Relaxed structures from a DFT study of the aqueous equilibrium [TaO(OH)3(H2O)2] + Br⁻ + H⁺ ⇌ [TaBr(OH)4(H2O)] + H2O

They can include metastable forms and fragments. Learned potentials proposed many of the starting structures.

A dissolved species (1 Br, 6 H, 5 O and 1 Ta atoms, singlet), relaxed in B3LYP-D4 in a continuum of water:
13
pbc="F F F"
Ta -0.183 0.432 0.24
Br 1.499 1.143 -1.804
O -0.399 2.209 0.897
O 1.493 0.005 1.102
O 0.077 -1.674 -0.582
O -1.318 -0.42 1.541
O -1.502 0.548 -1.169
H 0.179 2.618 1.56
H 2.384 -0.069 0.733
H -0.305 -1.904 -1.446
H 0.945 -2.107 -0.531
H -1.479 -1.375 1.59
H -1.392 0.593 -2.129

A dissolved species (1 Br, 6 H, 5 O and 1 Ta atoms, singlet), relaxed in B3LYP-D4 in a continuum of water:
13
pbc="F F F"
Ta -0.271 -0.358 0.251
Br 0.194 -1.241 -2.303
O -2.042 -0.085 -0.428
O 1.641 -0.485 0.379
O 0.164 1.651 -0.814
O -0.489 0.789 1.781
O -0.657 -2.075 1.01
H 0.023 -2.622 1.433
H 0.448 1.601 -1.743
H 0.82 2.212 -0.366
H 2.386 -0.512 -0.236
H -2.474 0.029 -1.285
H 0.256 1.096 2.321

A dissolved species with 12 outer waters (1 Br, 30 H, 17 O and 1 Ta atoms, singlet), relaxed in B3LYP-D4 in a continuum of water:
49
pbc="F F F"
Ta 0.513 0.802 1.641
Br 0.856 -1.828 0.389
O -1.271 0.652 0.855
O 2.426 0.649 1.764
O 0.888 1.436 -0.449
O 0.391 2.588 2.257
O 0.005 -0.117 3.218
H -0.832 -0.657 3.352
H 0.24 1.146 -1.127
H 1.791 1.46 -0.885
H 3.167 0.055 1.474
H -1.444 0.414 -0.082
H 0.924 3.36 1.894
O -4.683 -1.946 -2.94
H -4.479 -2.814 -3.32
H -4.335 -1.981 -2.016
O -2.241 -1.525 3.473
H -2.889 -0.921 3.041
H -2.153 -2.25 2.816
O -2.043 -3.226 1.233
H -1.144 -2.956 0.945
H -2.04 -4.196 1.213
O -3.77 0.176 1.861
H -2.883 0.502 1.575
H -3.99 -0.446 1.138
O 3.895 2.831 0.749
H 3.431 2.132 1.258
H 3.823 2.496 -0.169
O -2.988 0.056 -3.799
H -3.608 -0.684 -3.579
H -2.622 -0.17 -4.668
O 1.871 4.566 1.292
H 2.654 4.028 1.002
H 1.491 4.925 0.476
O 3.571 -1.221 -1.497
H 2.706 -1.531 -1.155
H 3.823 -1.847 -2.194
O -1.194 0.011 -1.776
H -1.808 0.048 -2.558
H -0.729 -0.839 -1.836
O -3.574 -1.61 -0.448
H -3.101 -2.285 0.092
H -2.858 -1.062 -0.816
O 4.563 -0.818 1.049
H 5.325 -0.22 1.067
H 4.41 -1.011 0.097
O 3.25 1.483 -1.641
H 3.207 1.826 -2.547
H 3.458 0.519 -1.721

A dissolved species with 12 outer waters (1 Br, 30 H, 17 O and 1 Ta atoms, singlet), relaxed in B3LYP-D4 in a continuum of water:
49
pbc="F F F"
Ta -0.492 -1.223 0.683
Br -0.064 -2.134 -1.987
O -2.1 -0.513 -0.065
O 1.397 -1.654 0.823
O 0.321 0.735 -0.11
O -0.56 -0.328 2.379
O -1.205 -2.9 1.198
H -0.75 -3.629 1.715
H 0.227 0.975 -1.058
H 1.25 0.977 0.155
H 2.178 -1.476 0.255
H -2.283 0.133 -0.79
H 0.248 0.163 2.724
O -2.81 -0.9 -3.828
H -2.277 -0.409 -4.497
H -2.146 -1.414 -3.33
O -2.567 1.239 -2.099
H -2.837 0.526 -2.729
H -1.653 1.448 -2.366
O -3.509 2.672 0.098
H -3.219 2.204 -0.716
H -3.412 3.614 -0.106
O 3.683 -1.012 -0.581
H 3.65 -1.012 -1.551
H 4.487 -1.504 -0.351
O 0.056 -4.729 2.649
H 0.361 -5.484 2.122
H 0.874 -4.208 2.858
O -2.192 1.984 2.452
H -2.611 2.189 1.584
H -1.73 1.126 2.336
O 2.826 1.27 0.683
H 3.309 0.539 0.233
H 3.25 2.094 0.399
O 2.118 -3.001 3.096
H 3.019 -3.339 2.982
H 1.931 -2.476 2.279
O 1.519 1.113 3.183
H 2.074 1.151 2.375
H 1.058 1.987 3.208
O 0.226 1.048 -2.893
H 0.364 0.077 -2.871
H 1.091 1.432 -3.109
O -1.231 0.798 -5.354
H -0.627 0.426 -6.014
H -0.667 0.989 -4.574
O 0 3.425 3.181
H 0.258 4.025 2.465
H -0.833 2.987 2.863
